Relaxed structures from a DFT study of gaseous BrCN; name: cyanogen bromide

They can include metastable forms and fragments. An ion may have rearranged or come apart. Learned potentials proposed many of the starting structures.

The neutral form of the molecule with SMILES BrC#N (1 Br, 1 C and 1 N atoms, singlet), relaxed in ωB97X-D3(BJ):
3
pbc="F F F"
Br 1.575 -0.051 -0.001
C -0.213 0.007 0
N -1.362 0.044 0

The cation of the molecule with SMILES BrC#N (1 Br, 1 C and 1 N atoms, charge +1, doublet), relaxed in ωB97X-D3(BJ):
3
pbc="F F F"
Br 1.52 -0.158 0.204
C -0.175 0.018 -0.024
N -1.345 0.14 -0.18

The anion of the molecule with SMILES BrC#N (1 Br, 1 C and 1 N atoms, charge -1, doublet), relaxed in ωB97X-D3(BJ):
3
pbc="F F F"
Br 1.885 -0.582 -0.573
C -0.407 0.118 0.14
N -1.478 0.464 0.433
